Relaxed structures from a DFT study of an O vacancy near the interface of SiO2 on Si(001) (model 3)

They can include metastable forms and reference structures, such as a clean host or a free molecule. Learned potentials proposed many of the starting structures, and made any amorphous part.

A periodic cell (H6O68Si133, charge +1, net moment 1 μB), relaxed in r2SCAN:
207
Lattice="10.8886 0 0 0 10.8886 0 0.5359 0.1607 30.0152" pbc="T T T"
O 2.763 8.257 0.131
O 8.247 2.795 0.22
Si 1.617 7.186 0.641
Si 1.301 1.311 0.703
Si 9.138 9.137 0.721
Si 3.883 9.367 0.657
Si 7.194 1.668 0.833
Si 9.34 3.887 0.801
Si 4.346 4.114 0.784
Si 7.434 7.439 0.779
Si 2.747 5.462 1.867
Si 5.54 8.261 1.929
Si 2.811 0.083 2.003
Si 8.275 5.585 2.002
Si 0.044 8.264 1.998
Si 8.274 10.894 2.045
Si 10.891 2.687 2.068
Si 5.65 2.814 2.169
Si 1.428 4.113 3.306
Si 4.178 6.819 3.255
Si 4.194 1.413 3.381
Si 9.682 6.836 3.398
Si 1.421 9.62 3.36
Si 6.821 9.614 3.382
Si 9.594 1.343 3.456
Si 6.956 4.237 3.453
Si 2.815 8.195 4.626
Si 2.802 2.78 4.682
Si 8.266 2.779 4.746
Si 0.119 5.453 4.73
Si 5.502 5.532 4.729
Si 8.239 8.217 4.669
Si 0.092 0.028 4.78
Si 5.51 0.058 4.766
Si 1.486 6.841 6.044
Si 1.46 1.414 6.077
Si 6.887 1.425 6.093
Si 4.159 4.133 6.06
Si 9.646 4.1 6.097
Si 6.892 6.876 6.07
Si 4.143 9.541 6.054
Si 9.588 9.545 6.078
Si 5.516 2.776 7.42
Si 2.818 5.484 7.428
Si 8.252 5.472 7.396
Si 5.518 8.216 7.424
Si 10.974 8.177 7.39
Si 2.799 10.911 7.408
Si 8.246 10.926 7.429
Si 10.99 2.741 7.451
Si 4.159 1.395 8.754
Si 9.614 1.379 8.804
Si 1.468 4.102 8.785
Si 6.901 4.117 8.772
Si 4.18 6.84 8.795
Si 9.624 6.813 8.755
Si 1.433 9.542 8.759
Si 6.872 9.573 8.786
Si 5.502 0.06 10.12
Si 2.827 2.74 10.138
Si 8.243 2.75 10.142
Si 10.974 5.439 10.113
Si 5.552 5.468 10.132
Si 2.793 8.199 10.128
Si 8.243 8.168 10.083
Si 10.974 10.882 10.138
Si 1.464 1.361 11.48
Si 6.846 1.41 11.499
Si 4.21 4.097 11.492
Si 9.628 4.093 11.501
Si 1.455 6.779 11.463
Si 6.922 6.816 11.491
Si 9.584 9.501 11.456
Si 4.141 9.595 11.475
Si 10.99 2.704 12.822
Si 2.85 5.445 12.828
Si 10.912 8.078 12.777
Si 5.531 8.221 12.756
Si 8.189 10.863 12.765
Si 5.534 2.78 12.926
Si 8.275 5.445 12.877
Si 2.796 10.921 12.895
Si 9.551 1.313 14.08
Si 4.217 6.886 14.129
Si 1.367 9.433 14.071
Si 1.505 4.044 14.166
Si 6.852 9.531 14.176
Si 4.166 1.416 14.293
Si 6.944 4.13 14.309
Si 9.63 6.768 14.28
Si 2.754 8.168 15.444
Si 10.835 10.724 15.369
Si 8.334 2.666 15.573
Si 11.055 5.356 15.557
Si 5.69 5.721 15.555
Si 8.235 8.201 15.551
Si 5.545 10.913 15.581
Si 2.994 2.947 15.661
O 1.048 0.768 16.156
Si 10.136 3.576 16.789
Si 4.125 4.61 16.764
Si 1.744 6.555 16.817
Si 3.953 9.659 16.758
Si 7.193 1.095 16.916
Si 9.346 9.732 16.879
Si 6.841 7.119 17.08
O 2.357 2.557 17.188
Si 0.856 1.936 17.253
O 2.953 5.589 17.375
O 8.289 10.877 17.447
H 3.098 10.553 17.589
O 4.86 3.922 18.091
O 1.048 7.206 18.147
H 9.846 3.962 18.19
Si 5.319 8.526 18.19
O 9.939 8.98 18.23
O 6.578 1.855 18.291
O 7.518 4.318 18.343
Si 6.248 3.381 18.635
O 0.468 1.197 18.653
Si 7.976 5.867 18.75
O 9.513 6.394 18.808
Si 10.577 7.637 18.876
O 6.019 9.729 19.113
O 4.539 7.549 19.282
Si 11 1.114 20.211
O 5.907 3.503 20.375
O 7.637 5.682 20.37
O 10.989 7.975 20.416
O 9.385 1.087 20.485
O 4.821 0.805 20.553
Si 5.711 10.294 20.587
O 0.682 10.601 20.837
O 0.755 2.426 20.901
O 3.353 2.952 20.926
Si 4.513 7.527 20.886
Si 4.785 2.301 21.145
Si 6.465 5.038 21.234
O 7.041 10.839 21.303
O 5.39 6.216 21.368
O 5.029 9.016 21.387
Si 10.844 9.25 21.392
O 3.042 7.202 21.483
O 9.258 9.552 21.534
Si 8.609 0.138 21.554
O 1.67 4.84 21.625
Si 1.912 3.223 21.672
Si 2.454 6.015 22.419
O 6.905 4.373 22.629
O 5.3 2.345 22.664
O 0.497 8.932 22.877
O 8.809 0.812 23.004
O 1.945 2.623 23.167
O 3.692 5.278 23.172
Si 6.223 3.265 23.638
O 1.537 6.663 23.58
H 2.202 3.169 23.916
Si 0.909 8.039 24.137
O 7.239 2.316 24.438
Si 8.263 1.049 24.489
O 5.354 4.069 24.723
Si 4.086 5.073 24.721
O 7.594 10.565 25.045
O 10.527 7.58 25.056
O 1.87 8.878 25.099
O 9.511 1.47 25.408
O 2.794 4.327 25.357
O 4.4 6.489 25.401
O 8.577 5.832 25.736
O 5.943 8.614 25.797
O 0.832 2.764 26.105
Si 9.406 7.202 26.093
H 3.148 10.781 26.148
Si 7.233 9.503 26.218
Si 4.861 7.606 26.484
O 8.489 8.453 26.458
Si 2.466 9.525 26.471
Si 10.302 2.172 26.608
Si 2.027 3.706 26.634
O 9.444 3.518 27.027
O 3.569 8.434 26.997
Si 8.856 4.984 27.115
O 3.053 2.801 27.456
O 5.271 4.207 27.52
O 1.45 4.956 27.483
O 10.058 6.269 27.496
O 1.246 9.828 27.508
O 6.951 10.324 27.559
O 5.259 1.49 27.736
O 5.606 6.827 27.69
O 10.52 1.081 27.769
Si 4.527 2.878 28.114
O 7.638 5.119 28.104
Si 6.046 5.404 28.308
Si 11.391 5.719 28.53
Si 11.175 10.672 28.538
Si 6.059 0.336 28.571
O 10.031 9.684 29.125
O 1.31 6.87 29.259
O 5.013 10.249 29.308
O 10.573 4.695 29.429
H 7.692 7.314 29.36
O 7.064 1.106 29.541
H 2.335 2.416 29.715
O 4.421 3.122 29.697
O 1.092 0.3 29.819
O 5.746 5.36 29.878

A periodic cell (H6O68Si133, charge +1, net moment 1 μB), relaxed in r2SCAN:
207
Lattice="10.8886 0 0 0 10.8886 0 0.5359 0.1607 30.0152" pbc="T T T"
O 2.82 8.21 0.171
O 8.332 2.73 0.268
Si 1.671 7.122 0.641
Si 1.297 1.281 0.729
Si 4.389 4.117 0.682
Si 3.933 9.334 0.656
Si 7.257 1.603 0.819
Si 7.458 7.391 0.775
Si 9.149 9.108 0.752
Si 9.457 3.783 0.866
Si 2.815 5.426 1.881
Si 2.837 0.048 1.999
Si 8.333 5.535 1.976
Si 0.093 8.224 1.989
Si 5.584 8.22 1.952
Si 5.675 2.79 2.095
Si 8.307 10.857 2.104
Si 0.053 2.608 2.198
Si 1.486 4.091 3.339
Si 4.224 6.779 3.277
Si 4.23 1.397 3.354
Si 6.989 4.189 3.416
Si 9.716 6.804 3.39
Si 1.454 9.584 3.365
Si 6.844 9.578 3.415
Si 9.629 1.27 3.538
Si 2.849 8.165 4.645
Si 2.855 2.75 4.707
Si 0.158 5.44 4.745
Si 5.558 5.487 4.735
Si 8.278 8.18 4.696
Si 5.534 0.048 4.776
Si 8.289 2.749 4.768
Si 0.141 10.855 4.835
Si 1.499 1.387 6.099
Si 6.91 1.404 6.117
Si 4.206 4.108 6.082
Si 9.675 4.086 6.105
Si 1.515 6.824 6.069
Si 6.926 6.84 6.087
Si 4.17 9.529 6.067
Si 9.623 9.503 6.12
Si 2.854 5.466 7.448
Si 8.288 5.454 7.426
Si 11.01 8.15 7.438
Si 5.551 8.197 7.435
Si 2.832 10.893 7.441
Si 0.132 2.725 7.466
Si 5.551 2.756 7.458
Si 8.277 10.907 7.454
Si 4.185 1.382 8.785
Si 9.643 1.37 8.824
Si 1.495 4.09 8.803
Si 6.932 4.107 8.803
Si 4.21 6.832 8.813
Si 9.654 6.792 8.792
Si 1.461 9.533 8.793
Si 6.897 9.559 8.805
Si 11.005 5.425 10.146
Si 8.27 8.16 10.112
Si 5.53 10.937 10.148
Si 2.852 2.733 10.167
Si 8.276 2.743 10.174
Si 5.581 5.466 10.159
Si 2.825 8.191 10.159
Si 11.003 10.883 10.167
Si 1.487 1.363 11.514
Si 6.866 1.409 11.521
Si 4.232 4.1 11.516
Si 9.655 4.091 11.537
Si 1.481 6.776 11.49
Si 6.944 6.818 11.521
Si 9.606 9.505 11.477
Si 4.168 9.593 11.508
Si 10.937 8.084 12.798
Si 5.556 8.225 12.794
Si 8.205 10.866 12.788
Si 11.016 2.706 12.863
Si 2.876 5.449 12.86
Si 8.299 5.453 12.909
Si 2.822 10.926 12.929
Si 5.556 2.785 12.952
Si 9.556 1.323 14.1
Si 1.389 9.436 14.096
Si 1.528 4.059 14.202
Si 4.237 6.892 14.162
Si 6.872 9.546 14.209
Si 4.188 1.429 14.327
Si 6.956 4.146 14.335
Si 9.648 6.791 14.303
Si 10.858 10.745 15.381
Si 2.78 8.182 15.477
Si 8.347 2.686 15.595
Si 11.079 5.391 15.577
Si 5.712 5.738 15.592
Si 8.263 8.23 15.582
Si 5.568 10.934 15.616
Si 3.017 2.963 15.705
O 1.079 0.837 16.092
Si 10.148 3.62 16.791
Si 4.149 4.628 16.809
Si 3.971 9.683 16.787
Si 1.764 6.578 16.855
Si 9.376 9.769 16.909
Si 7.212 1.126 16.954
Si 6.86 7.152 17.105
Si 0.85 1.968 17.225
O 2.361 2.574 17.222
O 2.969 5.605 17.405
O 8.31 10.906 17.466
H 3.097 10.583 17.59
O 4.89 3.949 18.129
H 9.867 3.99 18.196
O 1.063 7.236 18.173
Si 5.334 8.557 18.229
O 9.957 9.009 18.25
O 6.61 1.895 18.322
O 7.547 4.357 18.376
O 0.357 1.183 18.557
Si 6.28 3.419 18.688
Si 7.994 5.91 18.778
O 9.533 6.428 18.831
Si 10.596 7.673 18.913
O 6.037 9.759 19.136
O 4.553 7.574 19.303
Si 11.007 1.144 20.146
O 5.946 3.549 20.41
O 7.624 5.767 20.385
O 11 8.034 20.439
O 9.42 1.11 20.539
O 4.93 0.84 20.618
Si 5.77 10.302 20.634
O 0.808 2.478 20.726
O 0.77 10.655 20.721
O 3.397 2.95 20.935
Si 4.497 7.562 20.914
Si 4.834 2.336 21.2
Si 6.472 5.109 21.269
O 7.14 10.742 21.329
O 1.685 4.875 21.445
O 5.366 6.251 21.401
O 5.035 9.041 21.407
Si 10.993 9.337 21.403
O 3.015 7.248 21.473
Si 1.914 3.266 21.579
Si 8.674 0.181 21.655
O 9.438 9.656 21.729
Si 2.373 6.035 22.348
O 5.339 2.423 22.714
O 6.929 4.464 22.657
O 0.864 9.053 22.789
O 8.738 0.953 23.061
O 1.815 2.695 23.078
O 3.575 5.284 23.138
O 1.358 6.603 23.456
Si 6.223 3.393 23.689
H 2.082 3.212 23.847
Si 0.672 7.974 23.981
O 10.001 7.682 24.227
O 7.247 2.502 24.524
Si 8.161 1.154 24.551
O 5.302 4.213 24.706
Si 3.956 5.107 24.695
Si 8.602 7.257 24.907
O 7.287 10.742 24.975
O 2.723 4.256 25.314
O 1.342 8.506 25.332
O 4.181 6.544 25.364
O 9.402 1.422 25.534
O 8.773 5.795 25.617
O 5.595 8.774 25.767
H 2.783 10.54 25.765
O 8.174 8.431 25.973
Si 6.997 9.553 26.055
O 0.776 2.719 26.167
Si 2.158 9.389 26.425
Si 4.637 7.653 26.464
Si 2.043 3.6 26.635
Si 10.202 2.222 26.686
O 3.321 8.407 27.026
O 9.373 3.57 27.056
Si 8.992 5.151 27.093
O 3.136 2.646 27.33
O 5.287 4.188 27.459
O 6.95 10.243 27.509
O 1.651 4.811 27.612
O 5.452 6.85 27.613
O 1.142 9.925 27.566
O 5.374 1.479 27.762
O 10.19 6.012 27.783
O 10.418 1.166 27.894
O 7.621 5.317 27.915
Si 4.568 2.849 28.046
Si 6.041 5.447 28.177
Si 6.135 0.279 28.553
Si 0.608 5.529 28.616
Si 11.071 10.733 28.593
O 9.944 9.726 29.185
O 1.399 6.743 29.321
O 5.072 10.228 29.329
H 7.705 7.322 29.356
O 7.186 0.981 29.54
O 4.398 3.132 29.63
H 2.334 2.381 29.737
O 10.972 4.429 29.665
O 5.771 5.359 29.774
O 1.001 0.298 29.905

A periodic cell (H6O68Si133, charge +2), relaxed in r2SCAN:
207
Lattice="10.8886 0 0 0 10.8886 0 0.5359 0.1607 30.0152" pbc="T T T"
O 2.765 8.252 0.133
O 8.249 2.794 0.221
Si 1.611 7.179 0.614
Si 3.887 9.365 0.639
Si 1.294 1.296 0.682
Si 9.137 9.137 0.701
Si 7.192 1.662 0.808
Si 9.345 3.892 0.78
Si 4.345 4.117 0.76
Si 7.428 7.432 0.756
Si 2.749 5.462 1.859
Si 5.544 8.254 1.921
Si 2.811 0.082 1.992
Si 8.27 5.585 1.993
Si 0.048 8.259 1.985
Si 8.273 10.896 2.035
Si 10.899 2.691 2.054
Si 5.645 2.81 2.152
Si 4.181 6.816 3.249
Si 1.43 4.115 3.301
Si 1.421 9.619 3.35
Si 9.601 1.345 3.442
Si 4.195 1.409 3.371
Si 6.95 4.231 3.439
Si 9.682 6.833 3.388
Si 6.823 9.611 3.373
Si 2.815 8.195 4.629
Si 2.805 2.777 4.685
Si 8.269 2.776 4.745
Si 0.121 5.457 4.731
Si 5.504 5.527 4.729
Si 8.241 8.214 4.677
Si 0.095 0.029 4.778
Si 5.514 0.057 4.765
Si 1.486 6.842 6.048
Si 1.461 1.411 6.078
Si 6.89 1.423 6.095
Si 4.162 4.131 6.063
Si 9.648 4.103 6.097
Si 6.891 6.87 6.072
Si 4.146 9.543 6.055
Si 9.594 9.548 6.081
Si 5.521 2.774 7.429
Si 2.819 5.485 7.436
Si 8.254 5.473 7.406
Si 5.521 8.214 7.431
Si 10.978 8.18 7.402
Si 2.801 10.912 7.417
Si 8.249 10.927 7.439
Si 10.992 2.741 7.457
Si 4.161 1.395 8.763
Si 9.618 1.379 8.812
Si 1.469 4.102 8.792
Si 6.903 4.118 8.783
Si 4.184 6.84 8.803
Si 9.628 6.813 8.764
Si 1.436 9.545 8.77
Si 6.874 9.573 8.793
Si 5.505 0.059 10.132
Si 10.977 5.44 10.126
Si 5.554 5.47 10.146
Si 2.798 8.199 10.142
Si 8.246 8.169 10.097
Si 2.829 2.741 10.151
Si 8.248 2.751 10.157
Si 10.979 10.886 10.152
Si 1.468 1.363 11.496
Si 6.849 1.41 11.51
Si 4.212 4.099 11.506
Si 9.632 4.096 11.516
Si 1.458 6.78 11.475
Si 6.925 6.818 11.505
Si 9.588 9.504 11.467
Si 4.146 9.595 11.49
Si 10.994 2.705 12.842
Si 2.852 5.447 12.846
Si 10.916 8.079 12.791
Si 5.536 8.222 12.776
Si 8.19 10.864 12.78
Si 5.539 2.781 12.941
Si 8.278 5.448 12.895
Si 2.801 10.923 12.912
Si 9.55 1.315 14.094
Si 4.221 6.885 14.146
Si 1.372 9.433 14.085
Si 1.507 4.048 14.185
Si 6.857 9.533 14.194
Si 4.173 1.416 14.31
Si 6.947 4.133 14.325
Si 9.634 6.771 14.296
Si 10.844 10.731 15.383
Si 2.76 8.17 15.461
Si 8.338 2.67 15.591
Si 11.058 5.361 15.577
Si 5.697 5.725 15.574
Si 8.245 8.209 15.569
Si 5.55 10.915 15.601
Si 3.001 2.95 15.679
O 1.062 0.792 16.137
Si 10.141 3.58 16.807
Si 4.132 4.613 16.784
Si 1.75 6.559 16.836
Si 3.955 9.663 16.775
Si 7.198 1.099 16.936
Si 9.358 9.74 16.899
Si 6.85 7.126 17.095
O 2.363 2.562 17.203
Si 0.862 1.937 17.259
O 2.958 5.592 17.387
O 8.297 10.882 17.458
H 3.093 10.56 17.594
O 4.865 3.922 18.104
H 9.849 3.962 18.207
O 1.054 7.213 18.16
Si 5.326 8.532 18.206
O 9.945 8.983 18.244
O 6.585 1.861 18.306
O 7.522 4.324 18.347
O 0.462 1.173 18.637
Si 6.255 3.387 18.654
Si 7.984 5.87 18.763
O 9.521 6.395 18.81
Si 10.583 7.639 18.893
O 6.024 9.738 19.12
O 4.554 7.547 19.29
Si 11.003 1.111 20.202
O 5.915 3.51 20.386
O 7.644 5.687 20.378
O 10.991 7.976 20.431
O 9.389 1.086 20.479
O 4.827 0.811 20.561
Si 5.716 10.301 20.598
O 0.689 10.604 20.835
O 0.761 2.433 20.864
O 3.358 2.958 20.926
Si 4.521 7.532 20.897
Si 4.787 2.306 21.155
Si 6.474 5.046 21.249
O 7.048 10.841 21.31
O 5.402 6.226 21.385
O 5.032 9.022 21.393
Si 10.852 9.258 21.401
O 3.046 7.205 21.481
Si 8.615 0.146 21.558
O 1.67 4.844 21.605
O 9.268 9.562 21.55
Si 1.908 3.227 21.655
Si 2.452 6.013 22.407
O 6.915 4.376 22.639
O 5.301 2.352 22.674
O 0.516 8.945 22.882
O 8.812 0.836 23.001
O 1.918 2.623 23.148
O 3.688 5.273 23.162
Si 6.227 3.271 23.646
O 1.533 6.657 23.57
H 2.19 3.161 23.898
Si 0.913 8.032 24.131
Si 8.258 1.05 24.485
O 7.237 2.321 24.453
O 5.356 4.082 24.727
Si 4.078 5.072 24.71
O 10.52 7.576 25.039
O 7.584 10.559 25.022
O 1.871 8.855 25.111
O 2.791 4.315 25.342
O 9.5 1.448 25.424
O 4.372 6.489 25.402
O 8.569 5.824 25.719
O 5.934 8.607 25.777
O 0.825 2.755 26.099
Si 9.395 7.198 26.067
H 3.137 10.783 26.138
Si 7.224 9.497 26.191
O 8.478 8.446 26.442
Si 4.852 7.607 26.472
Si 2.466 9.523 26.469
Si 10.297 2.165 26.606
Si 2.022 3.699 26.616
O 9.441 3.513 27.026
O 3.575 8.444 27.008
Si 8.849 4.978 27.095
O 3.044 2.798 27.45
O 5.267 4.203 27.513
O 1.449 4.951 27.469
O 10.052 6.264 27.479
O 1.249 9.828 27.513
O 6.944 10.316 27.537
O 5.254 1.489 27.73
O 5.605 6.827 27.677
O 10.523 1.088 27.782
Si 4.518 2.876 28.1
O 7.637 5.118 28.095
Si 6.044 5.403 28.288
Si 6.061 0.331 28.546
Si 11.384 5.721 28.5
Si 11.168 10.666 28.531
O 10.019 9.674 29.11
O 1.303 6.871 29.24
H 7.697 7.317 29.335
O 5.02 10.249 29.3
O 10.576 4.702 29.419
O 7.074 1.096 29.517
H 2.326 2.376 29.673
O 4.41 3.12 29.688
O 1.063 0.272 29.84
O 5.746 5.362 29.863

A periodic cell (H6O68Si133), relaxed in r2SCAN:
207
Lattice="10.8886 0 0 0 10.8886 0 0.5359 0.1607 30.0152" pbc="T T T"
O 2.821 8.21 0.173
O 8.331 2.726 0.27
Si 1.67 7.116 0.62
Si 3.938 9.335 0.637
Si 1.297 1.28 0.716
Si 4.406 4.112 0.653
Si 9.151 9.109 0.746
Si 7.258 1.593 0.806
Si 9.454 3.788 0.849
Si 7.46 7.391 0.765
Si 2.825 5.421 1.858
Si 5.586 8.221 1.942
Si 2.839 0.047 1.986
Si 8.33 5.534 1.969
Si 0.097 8.22 1.979
Si 5.677 2.785 2.085
Si 8.31 10.855 2.102
Si 0.052 2.612 2.184
Si 4.232 1.395 3.345
Si 1.492 4.091 3.323
Si 4.226 6.776 3.264
Si 6.988 4.186 3.408
Si 9.718 6.802 3.381
Si 1.458 9.581 3.355
Si 6.846 9.577 3.409
Si 9.634 1.272 3.53
Si 2.853 8.163 4.636
Si 2.856 2.749 4.698
Si 0.163 5.438 4.735
Si 5.558 5.485 4.727
Si 8.28 8.178 4.691
Si 5.536 0.047 4.77
Si 8.292 2.749 4.761
Si 0.145 10.854 4.827
Si 1.502 1.387 6.094
Si 6.913 1.403 6.112
Si 4.207 4.107 6.076
Si 9.68 4.086 6.099
Si 1.517 6.823 6.063
Si 6.928 6.838 6.082
Si 4.172 9.527 6.062
Si 9.626 9.503 6.114
Si 2.856 5.466 7.444
Si 8.292 5.453 7.422
Si 11.013 8.149 7.433
Si 5.554 8.196 7.433
Si 2.835 10.892 7.438
Si 0.135 2.724 7.463
Si 5.554 2.756 7.454
Si 8.28 10.907 7.451
Si 4.188 1.382 8.783
Si 9.645 1.37 8.823
Si 1.497 4.09 8.802
Si 6.935 4.107 8.801
Si 4.212 6.831 8.812
Si 9.656 6.793 8.79
Si 1.463 9.533 8.791
Si 6.899 9.559 8.804
Si 11.008 5.426 10.146
Si 8.273 8.161 10.113
Si 5.532 10.938 10.149
Si 2.854 2.733 10.166
Si 8.277 2.743 10.175
Si 5.584 5.466 10.16
Si 2.827 8.191 10.16
Si 11.005 10.882 10.167
Si 1.489 1.363 11.515
Si 6.867 1.41 11.525
Si 4.234 4.1 11.519
Si 9.656 4.093 11.538
Si 1.482 6.776 11.494
Si 6.946 6.82 11.523
Si 9.608 9.506 11.481
Si 4.169 9.593 11.509
Si 10.938 8.085 12.804
Si 5.558 8.227 12.798
Si 8.207 10.867 12.792
Si 11.018 2.708 12.864
Si 2.878 5.449 12.864
Si 8.3 5.455 12.913
Si 2.824 10.927 12.931
Si 5.558 2.787 12.959
Si 9.557 1.326 14.103
Si 1.391 9.439 14.102
Si 1.53 4.059 14.207
Si 4.241 6.892 14.168
Si 6.872 9.549 14.215
Si 4.188 1.43 14.334
Si 6.957 4.15 14.342
Si 9.648 6.793 14.311
Si 10.857 10.747 15.386
Si 2.783 8.183 15.481
Si 8.349 2.689 15.599
Si 11.08 5.389 15.583
Si 5.714 5.743 15.603
Si 8.258 8.23 15.591
Si 5.568 10.935 15.626
Si 3.017 2.964 15.714
O 1.073 0.841 16.101
Si 10.148 3.619 16.801
Si 4.155 4.627 16.821
Si 3.974 9.679 16.798
Si 1.765 6.58 16.861
Si 9.374 9.771 16.913
Si 7.211 1.136 16.964
Si 6.859 7.157 17.124
Si 0.848 1.963 17.246
O 2.358 2.574 17.227
O 2.971 5.607 17.404
O 8.311 10.912 17.462
H 3.09 10.587 17.58
O 4.897 3.95 18.131
H 9.859 3.999 18.201
O 1.062 7.244 18.169
O 9.96 9.011 18.244
O 6.617 1.91 18.323
Si 5.334 8.564 18.256
O 7.545 4.369 18.388
O 0.359 1.175 18.573
Si 6.282 3.428 18.723
Si 7.998 5.916 18.801
O 9.537 6.436 18.825
Si 10.6 7.681 18.926
O 6.034 9.777 19.141
O 4.564 7.579 19.328
Si 11.016 1.15 20.173
O 5.954 3.547 20.419
O 7.642 5.781 20.403
O 11.011 8.047 20.439
O 4.918 0.856 20.609
O 9.431 1.137 20.564
Si 5.768 10.327 20.645
O 0.831 2.491 20.715
O 0.772 10.659 20.746
O 3.407 2.972 20.936
Si 4.505 7.578 20.948
Si 4.841 2.352 21.209
Si 6.51 5.155 21.334
O 7.139 10.789 21.314
O 1.693 4.898 21.433
O 5.379 6.269 21.425
O 5.034 9.068 21.412
Si 10.985 9.338 21.431
O 3.021 7.265 21.489
Si 1.925 3.292 21.578
Si 8.674 0.195 21.67
O 9.422 9.663 21.693
Si 2.36 6.055 22.365
O 5.335 2.412 22.724
O 6.948 4.419 22.668
O 0.833 9.042 22.816
O 8.739 0.945 23.083
O 1.816 2.718 23.073
O 3.566 5.292 23.139
O 1.337 6.605 23.459
Si 6.223 3.375 23.71
H 2.073 3.236 23.847
Si 0.569 7.942 24.004
O 9.926 7.652 24.204
O 7.229 2.472 24.548
Si 8.153 1.128 24.578
Si 8.355 7.177 24.641
O 5.285 4.198 24.705
Si 3.954 5.113 24.695
O 7.284 10.725 24.999
O 2.717 4.258 25.312
O 1.29 8.474 25.343
O 4.171 6.541 25.376
O 9.401 1.425 25.549
O 8.765 5.753 25.54
H 2.76 10.495 25.744
O 5.541 8.818 25.819
O 8.136 8.342 25.935
Si 7.024 9.482 26.048
O 0.783 2.709 26.179
Si 2.123 9.353 26.41
Si 4.62 7.659 26.473
Si 2.049 3.595 26.633
Si 10.193 2.243 26.693
Si 8.993 5.19 27.006
O 3.276 8.373 27.037
O 9.383 3.589 27.074
O 3.157 2.644 27.317
O 5.322 4.176 27.454
O 6.984 10.211 27.512
O 1.669 4.793 27.633
O 5.42 6.843 27.632
O 1.136 9.931 27.566
O 5.395 1.466 27.753
O 10.198 6.02 27.754
O 10.413 1.184 27.909
O 7.644 5.35 27.901
Si 4.593 2.84 28.026
Si 6.068 5.453 28.153
Si 6.159 0.254 28.522
Si 0.597 5.534 28.588
Si 11.066 10.741 28.579
O 9.941 9.738 29.192
O 1.393 6.744 29.313
H 7.711 7.321 29.347
O 5.08 10.225 29.32
O 7.187 0.962 29.542
O 4.412 3.121 29.616
H 2.347 2.382 29.735
O 10.972 4.449 29.669
O 5.799 5.347 29.762
O 0.999 0.298 29.903
